Relaxed structures from a DFT study of interstitial Zn at the As core of the 90° Shockley partial in GaAs (F-43m)

They can include metastable forms and reference structures, such as a clean host or a free molecule. Learned potentials proposed many of the starting structures, and made any amorphous part.

The defect in the dipole's cell (As288Ga288Zn), relaxed in r2SCAN:
577
Lattice="19.6274 -19.6999 0.0151 21.968 19.6999 -0.0305 0 0 16.0337" pbc="T T T"
As 20.424 -16.827 0.017
Ga 22.711 -15.986 0.014
As 15.673 -13.528 0.016
As 22.612 -13.534 0.008
Ga 17.992 -12.71 0.014
As 10.975 -10.29 0.023
As 17.968 -10.253 0.009
Ga 20.288 -9.434 0.005
As 20.329 -6.978 0.005
Ga 15.7 -6.161 0.002
Ga 29.491 -6.212 0.001
Ga 8.604 -6.124 0.013
Ga 22.649 -6.15 0
As 36.28 -3.816 0.004
As 8.519 -3.66 0.015
As 15.823 -3.7 0
As 22.768 -3.697 0.003
Ga 31.804 -3.128 0.039
Ga 3.84 -2.872 0.01
Ga 18.186 -2.888 0.004
As 38.246 -0.458 0.005
As 18.507 -0.442 0.003
Ga 1.169 0.424 0.025
Ga 20.837 0.407 -0.006
As 21.118 2.853 -0.005
As 35.443 2.856 0.021
As 14.336 2.998 -0.008
Ga 16.628 3.748 -0.007
Ga 37.753 3.721 -0.001
As 23.571 6.146 -0.011
As 16.7 6.18 -0.007
Ga 32.925 6.903 0.009
Ga 18.999 6.978 -0.003
Ga 25.895 6.977 -0.015
As 19.03 9.42 0.002
As 25.945 9.439 -0.015
Ga 21.327 10.248 -0.012
Ga 28.268 10.262 -0.018
As 14.435 12.626 -0.013
As 21.305 12.7 -0.015
As 28.256 12.729 -0.021
Ga 23.601 13.533 -0.017
As 23.511 15.99 -0.022
Ga 18.874 16.76 -0.025
As 32.222 -0.71 0.149
As 3.506 -0.416 0.068
Ga 7.898 0.43 0.057
Ga 13.881 0.616 0.25
As 34.402 -0.73 1.304
Ga 11.613 0.623 1.333
Ga 12.177 -6.077 1.947
As 12.237 -3.586 1.862
Zn 35.104 -3.036 1.941
As 10.948 2.942 1.901
Ga 8.691 7.029 1.949
As 16.965 -16.818 2.034
Ga 19.271 -15.987 2.028
As 19.159 -13.535 2.019
As 26.033 -13.493 1.991
Ga 14.445 -12.778 2.026
Ga 21.463 -12.708 2.013
As 14.456 -10.289 2.014
As 21.438 -10.256 2.009
As 28.297 -10.246 1.987
Ga 16.79 -9.453 2.017
Ga 30.604 -9.483 1.997
Ga 9.809 -9.409 2.017
Ga 23.741 -9.419 2.008
As 30.595 -7.066 2.002
As 16.838 -6.983 2.02
As 23.778 -6.971 2.006
As 9.83 -6.913 2.01
Ga 32.897 -6.327 2.014
Ga 19.177 -6.167 2.013
Ga 26.087 -6.148 1.999
As 32.904 -3.945 2.017
As 5.048 -3.675 2.019
As 19.302 -3.707 2.02
As 26.187 -3.699 2
Ga 21.645 -2.872 2.008
Ga 28.504 -2.895 2.002
Ga 14.671 -2.836 1.984
As 21.923 -0.422 2.01
As 28.697 -0.437 1.955
Ga 17.47 0.411 2.022
Ga 24.271 0.419 1.978
Ga 31.007 0.351 1.976
Ga 39.344 0.446 1.963
As 31.661 2.752 2.017
As 4.226 2.877 2.005
As 17.698 2.86 1.996
As 24.591 2.867 1.983
Ga 20.008 3.686 2
Ga 26.957 3.678 1.957
Ga 6.476 3.772 1.964
Ga 13.197 3.831 1.971
As 34.091 6.005 2.018
As 20.121 6.138 1.998
As 27.058 6.147 1.978
As 13.258 6.249 1.994
Ga 29.405 6.948 1.963
Ga 15.57 6.989 1.996
Ga 22.432 6.968 1.991
As 15.584 9.421 1.994
As 22.48 9.423 1.987
As 29.451 9.435 1.975
Ga 17.877 10.242 2.001
Ga 24.789 10.262 1.989
As 17.849 12.686 2
As 24.778 12.723 1.986
Ga 20.137 13.504 1.984
Ga 27.091 13.56 1.988
As 20.056 15.957 1.975
Ga 22.322 16.802 1.977
As 22.026 19.265 1.979
Ga 7.361 -2.804 2.058
As 15.166 -0.414 2.063
Ga 4.668 0.437 2.061
Ga 34.138 3.466 2.055
As 7.05 -0.345 2.197
Ga 34.154 -0.365 3.601
As 11.752 -0.371 3.667
Ga 11.175 -2.773 3.917
Ga 9.847 3.826 3.934
As 9.841 6.253 3.945
As 20.423 -16.832 4.034
Ga 22.712 -15.984 4.026
As 15.659 -13.563 4.031
As 22.609 -13.535 4.019
Ga 17.979 -12.73 4.023
Ga 24.901 -12.698 4.011
As 10.966 -10.279 4.017
As 17.962 -10.272 4.018
As 24.873 -10.252 4.01
Ga 13.29 -9.42 4.008
Ga 20.282 -9.445 4.014
Ga 27.171 -9.433 3.998
As 20.329 -6.989 4.013
As 27.187 -6.997 4.007
As 13.321 -6.925 3.986
Ga 22.646 -6.151 4.009
Ga 29.492 -6.227 4.008
Ga 15.675 -6.136 4.022
Ga 8.676 -6.025 4.02
As 29.52 -3.795 4.025
As 15.77 -3.664 4.032
As 22.769 -3.699 4.01
As 36.261 -3.714 3.983
As 8.704 -3.511 4.026
Ga 31.822 -3.106 3.993
Ga 3.816 -2.888 4.013
Ga 18.152 -2.873 4.02
Ga 25.09 -2.863 4.004
As 31.861 -0.659 4.006
As 38.325 -0.473 3.961
As 3.49 -0.428 4.015
As 25.345 -0.411 3.998
Ga 1.169 0.421 3.993
Ga 20.822 0.409 4.031
Ga 27.667 0.428 3.983
As 14.274 2.881 3.959
As 21.127 2.856 4.002
As 28.065 2.868 3.988
As 7.565 3.002 3.989
Ga 16.577 3.681 3.995
Ga 23.462 3.696 3.992
Ga 30.447 3.664 3.974
Ga 37.736 3.681 4.024
As 16.679 6.128 3.993
As 30.545 6.133 3.984
As 23.582 6.155 3.993
Ga 32.9 6.925 3.988
Ga 12.136 7.041 3.999
Ga 18.981 6.951 3.999
Ga 25.911 6.985 3.985
As 19.019 9.401 3.995
As 12.137 9.465 3.995
As 25.966 9.454 3.988
Ga 14.453 10.218 4.005
Ga 21.323 10.221 3.989
Ga 28.295 10.292 3.981
As 14.452 12.643 4
As 21.302 12.67 3.978
As 28.312 12.778 3.984
Ga 16.714 13.54 4.002
Ga 23.594 13.514 3.987
As 23.497 15.971 3.979
Ga 18.901 16.751 3.983
As 18.473 -0.424 4.072
Ga 14.052 0.415 4.057
As 35.42 2.79 4.13
Ga 8.064 0.621 4.263
Ga 36.137 0.406 4.588
Ga 10.322 0.618 5.349
As 10.934 2.938 5.913
Ga 19.24 -16.017 6.046
As 19.138 -13.562 6.029
As 26.045 -13.481 6.024
Ga 14.426 -12.784 6.025
Ga 21.448 -12.724 6.025
As 14.45 -10.295 6.011
As 21.428 -10.268 6.02
As 28.329 -10.218 5.997
Ga 16.784 -9.466 6.02
Ga 9.806 -9.409 6.02
Ga 23.733 -9.423 6.011
Ga 30.637 -9.421 6.011
As 16.841 -6.997 6.013
As 23.774 -6.972 6.015
As 30.664 -6.982 6.011
As 9.828 -6.915 6.023
Ga 19.177 -6.175 6.016
Ga 32.982 -6.206 6.013
Ga 12.172 -6.076 6.006
Ga 26.085 -6.144 6.01
As 5.025 -3.705 6.01
As 19.306 -3.716 6.013
As 26.182 -3.692 6.018
As 33.042 -3.75 6.015
As 12.228 -3.581 6.002
Ga 21.647 -2.88 6.015
Ga 28.491 -2.872 6.018
Ga 7.33 -2.831 6.012
As 21.941 -0.43 6.02
As 28.721 -0.414 6.011
Ga 39.421 0.347 5.959
Ga 4.503 0.438 6.044
Ga 24.266 0.428 6.011
Ga 31.036 0.412 5.996
As 31.589 2.825 5.984
As 4.23 2.89 6.013
As 17.68 2.853 6.006
As 24.579 2.875 6.006
Ga 34.021 3.589 6.038
Ga 13.225 3.735 5.97
Ga 20.003 3.675 6.004
Ga 26.93 3.705 6.001
Ga 6.493 3.78 6.019
As 20.119 6.131 6.001
As 34.046 6.082 6.007
As 13.25 6.177 5.987
As 27.049 6.166 6
Ga 15.559 6.95 5.996
Ga 8.71 7.043 5.964
Ga 22.433 6.96 6
Ga 29.389 6.98 5.993
As 15.589 9.381 5.993
As 22.477 9.416 5.997
As 29.442 9.455 5.994
Ga 17.879 10.218 5.996
Ga 24.789 10.245 5.995
As 17.857 12.662 5.994
As 24.769 12.706 5.991
Ga 20.156 13.462 5.985
Ga 27.082 13.535 5.986
As 20.084 15.903 5.966
Ga 22.344 16.783 5.994
As 22.114 19.251 5.997
As 16.939 -16.909 6.053
Ga 35.38 -3.011 6.128
Ga 14.635 -2.806 6.057
As 6.794 -0.41 6.096
Ga 17.313 0.413 6.075
As 14.915 -0.351 6.197
As 35.993 -0.642 6.787
As 10.196 -0.398 7.669
Ga 10.835 -2.799 7.917
As 38.239 -0.646 7.866
As 32.145 -0.485 7.919
Ga 9.86 3.792 7.931
As 20.437 -16.84 8.034
Ga 22.719 -15.985 8.032
As 15.586 -13.658 8.027
As 22.617 -13.533 8.025
Ga 17.924 -12.783 8.027
Ga 24.898 -12.659 8.015
As 10.96 -10.261 8.034
As 17.934 -10.306 8.025
As 24.883 -10.22 8.014
Ga 20.261 -9.464 8.022
Ga 13.296 -9.442 8.013
Ga 27.188 -9.404 7.998
As 13.349 -6.962 7.991
As 20.314 -7.001 8.024
As 27.221 -6.961 8.007
Ga 15.697 -6.162 8.018
Ga 22.637 -6.16 8.021
Ga 29.531 -6.167 8.008
Ga 8.604 -6.129 8.028
As 8.52 -3.664 8.033
As 15.822 -3.701 8.016
As 22.758 -3.703 8.026
As 29.606 -3.717 8.004
Ga 31.915 -2.952 7.999
Ga 3.846 -2.881 8.03
Ga 18.183 -2.888 8.022
Ga 25.082 -2.862 8.023
As 18.51 -0.442 8.023
As 25.341 -0.409 8.028
Ga 20.842 0.409 8.021
Ga 27.666 0.432 8.032
As 7.616 2.897 8.002
As 21.122 2.856 8.014
As 28.064 2.873 8.014
As 14.339 2.997 8.007
Ga 37.601 3.537 8.002
Ga 16.633 3.743 8.008
Ga 23.456 3.693 8.019
Ga 30.447 3.676 8.008
As 23.574 6.149 8.011
As 30.539 6.144 8.008
As 9.83 6.222 7.963
As 16.704 6.173 8.007
Ga 32.887 6.948 8.016
Ga 12.128 7.002 7.987
Ga 19.004 6.974 8.004
Ga 25.901 6.972 8.015
As 12.128 9.431 7.993
As 19.033 9.415 8.003
As 25.945 9.434 8.007
Ga 14.444 10.171 7.991
Ga 21.334 10.234 8.005
Ga 28.269 10.255 8.009
As 14.445 12.593 7.987
As 21.312 12.683 8.003
As 28.256 12.723 8
Ga 23.609 13.517 8.002
As 23.52 15.973 8
Ga 18.972 16.629 8.005
As 36.341 -3.917 8.145
As 3.517 -0.423 8.095
Ga 1.183 0.412 8.056
Ga 7.903 0.429 8.085
As 35.139 2.763 8.079
Ga 16.739 13.363 8.051
Ga 34.406 0.392 8.287
Ga 13.885 0.615 8.262
Ga 11.614 0.62 9.354
As 12.237 -3.585 9.878
Ga 31.077 0.392 9.912
As 10.949 2.938 9.919
As 21.942 19.244 9.949
As 16.922 -16.865 10.016
Ga 19.243 -16.014 10.017
As 19.137 -13.56 10.024
As 26.037 -13.488 10.005
Ga 14.435 -12.775 10.034
Ga 21.448 -12.721 10.021
As 14.454 -10.287 10.022
As 21.433 -10.265 10.022
As 28.305 -10.235 10.001
Ga 16.786 -9.456 10.029
Ga 30.612 -9.471 10.011
Ga 9.804 -9.401 10.044
Ga 23.739 -9.42 10.021
As 16.836 -6.985 10.034
As 23.786 -6.97 10.02
As 30.611 -7.044 10.012
As 9.828 -6.907 10.03
Ga 32.927 -6.353 10.001
Ga 19.174 -6.168 10.029
Ga 12.176 -6.075 9.963
Ga 26.098 -6.139 10.013
As 32.909 -3.945 9.985
As 5.05 -3.679 10.042
As 19.299 -3.708 10.038
As 26.208 -3.688 10.016
Ga 21.639 -2.87 10.031
Ga 28.529 -2.872 10.011
Ga 14.67 -2.835 9.999
As 21.921 -0.42 10.045
As 28.765 -0.416 10.032
Ga 17.468 0.413 10.039
Ga 39.21 0.39 9.964
As 31.614 2.813 10.011
As 4.234 2.877 10.02
As 17.698 2.861 10.015
As 24.59 2.871 10.028
Ga 20.009 3.686 10.019
Ga 26.956 3.684 10.049
Ga 6.481 3.776 9.981
Ga 13.197 3.825 9.987
As 20.123 6.137 10.011
As 34.05 6.113 10.042
As 13.258 6.241 10.01
As 27.056 6.151 10.026
Ga 8.695 7.036 9.964
Ga 15.571 6.972 10.011
Ga 22.433 6.968 10.016
Ga 29.402 6.953 10.038
As 15.586 9.401 10.009
As 22.481 9.424 10.013
As 29.448 9.438 10.018
Ga 17.894 10.177 10.027
Ga 24.792 10.258 10.013
As 24.78 12.719 10.011
Ga 20.158 13.462 10.021
Ga 27.093 13.557 10.011
As 20.083 15.909 10.039
Ga 22.334 16.789 9.998
Ga 35.141 -3.086 10.108
Ga 7.363 -2.807 10.078
As 15.164 -0.414 10.079
Ga 4.664 0.434 10.089
Ga 24.27 0.423 10.052
Ga 34.028 3.634 10.068
As 17.884 12.606 10.05
As 7.047 -0.349 10.222
As 34.582 -0.687 10.475
As 32.369 -0.673 11.686
As 11.753 -0.373 11.684
Ga 11.176 -2.774 11.935
As 20.411 -16.833 12.026
Ga 22.705 -15.986 12.029
As 15.668 -13.547 12.031
As 22.605 -13.536 12.026
Ga 17.986 -12.724 12.032
Ga 24.899 -12.695 12.021
As 10.965 -10.256 12.049
As 17.968 -10.266 12.028
As 24.877 -10.247 12.022
Ga 13.295 -9.411 12.022
Ga 20.286 -9.441 12.027
Ga 27.177 -9.423 12.011
As 20.334 -6.986 12.026
As 27.205 -6.982 12.016
As 13.322 -6.918 12
Ga 29.512 -6.192 12.018
Ga 15.677 -6.131 12.036
Ga 22.652 -6.147 12.023
Ga 8.678 -6.024 12.044
As 29.547 -3.751 12.029
As 15.769 -3.66 12.048
As 22.777 -3.696 12.022
As 8.706 -3.51 12.047
Ga 31.862 -3.074 11.984
Ga 3.815 -2.881 12.031
Ga 18.151 -2.87 12.037
Ga 25.1 -2.855 12.024
As 38.252 -0.469 12.002
As 3.438 -0.427 12.02
As 25.414 -0.414 12.033
Ga 1.09 0.412 11.995
As 28.112 2.825 12.049
As 14.272 2.878 11.977
As 21.123 2.86 12.026
As 35.408 2.854 12.011
As 7.564 3.001 12.005
Ga 16.573 3.678 12.014
Ga 23.458 3.699 12.03
Ga 37.725 3.697 12.004
Ga 9.845 3.823 11.95
As 16.676 6.125 12.014
As 30.571 6.085 12.045
As 9.837 6.249 11.96
As 23.579 6.158 12.021
Ga 18.985 6.929 12.021
Ga 12.131 7.033 12.012
Ga 25.908 6.991 12.023
Ga 32.899 6.958 12.045
As 19.03 9.37 12.026
As 12.129 9.456 12.01
As 25.965 9.459 12.017
Ga 14.446 10.197 12.015
Ga 21.323 10.219 12.02
Ga 28.296 10.296 12.017
As 14.436 12.621 12.013
As 21.306 12.671 12.025
As 28.313 12.781 12.01
Ga 16.724 13.425 12.039
Ga 23.595 13.52 12.009
As 23.498 15.979 12.007
Ga 18.89 16.758 12.011
As 36.287 -3.837 12.088
As 18.463 -0.422 12.091
Ga 14.05 0.413 12.075
Ga 20.81 0.412 12.055
Ga 27.795 0.356 12.146
Ga 35.984 0.446 12.064
Ga 30.514 3.584 12.059
Ga 8.064 0.62 12.283
Ga 10.319 0.617 13.363
As 10.932 2.938 13.93
As 16.951 -16.834 14.045
Ga 19.257 -15.998 14.041
As 19.154 -13.542 14.04
As 26.033 -13.488 14.038
Ga 14.485 -12.725 14.037
Ga 21.459 -12.715 14.036
As 14.475 -10.253 14.024
As 21.435 -10.26 14.033
As 28.312 -10.235 14.012
Ga 16.807 -9.439 14.032
Ga 23.738 -9.421 14.024
Ga 30.616 -9.445 14.026
As 16.852 -6.977 14.027
As 23.778 -6.972 14.026
As 30.623 -7.016 14.028
As 9.83 -6.915 14.048
Ga 32.934 -6.268 14.032
Ga 19.188 -6.163 14.029
Ga 12.174 -6.077 14.026
Ga 26.088 -6.148 14.021
As 32.924 -3.841 14.03
As 5.023 -3.696 14.027
As 19.313 -3.707 14.027
As 26.19 -3.705 14.02
As 12.228 -3.583 14.021
Ga 21.655 -2.874 14.027
Ga 7.329 -2.824 14.028
Ga 28.473 -2.808 14.019
As 29.098 -0.468 14.02
As 34.996 -0.457 14.007
As 21.947 -0.426 14.031
Ga 4.479 0.436 14.045
Ga 24.28 0.416 14.017
Ga 32.645 0.355 13.964
Ga 39.322 0.415 14.025
As 31.878 2.745 14.012
As 4.216 2.889 14.022
As 17.673 2.853 14.027
As 24.598 2.868 14.025
Ga 13.222 3.734 13.988
Ga 19.994 3.673 14.027
Ga 26.963 3.693 14.029
Ga 34.201 3.654 14.039
Ga 6.481 3.775 14.031
As 20.115 6.127 14.03
As 34.131 6.126 14.027
As 13.247 6.177 14.004
As 27.058 6.157 14.023
Ga 8.699 7.03 13.978
Ga 15.553 6.955 14.015
Ga 22.425 6.962 14.022
Ga 29.405 6.957 14.026
As 15.581 9.388 14.016
As 22.476 9.418 14.023
As 29.451 9.44 14.02
Ga 17.885 10.189 14.021
Ga 24.784 10.256 14.016
As 17.871 12.622 14.027
As 24.768 12.716 14.012
Ga 20.14 13.503 14.016
Ga 27.079 13.546 14.004
As 20.06 15.962 14.013
Ga 22.328 16.809 14.009
As 22.033 19.273 14.015
Ga 9.809 -9.41 14.055
Ga 35.17 -2.948 14.071
Ga 14.635 -2.806 14.076
As 6.776 -0.406 14.104
Ga 17.303 0.413 14.095
As 14.909 -0.351 14.217
As 10.192 -0.396 15.681
Ga 10.834 -2.796 15.934
Ga 27.759 0.349 15.879
Ga 9.856 3.792 15.946
Ga 24.892 -12.669 16.033
As 24.869 -10.232 16.031
Ga 13.302 -9.444 16.035
Ga 27.172 -9.428 16.018
As 13.351 -6.964 16.01
As 27.19 -6.994 16.025
As 29.5 -3.783 16.01
Ga 25.092 -2.86 16.02
As 25.387 -0.417 16.007
Ga 35.974 0.46 15.964
As 28.128 2.815 16.001
As 7.609 2.898 16.015
Ga 30.552 3.557 16
Ga 23.451 3.69 16.018
As 30.583 6.064 16.002
As 9.828 6.223 15.979
Ga 12.128 7.008 16.004
As 12.128 9.437 16.009
Ga 14.441 10.203 16.014
Ga 16.721 13.467 16.004
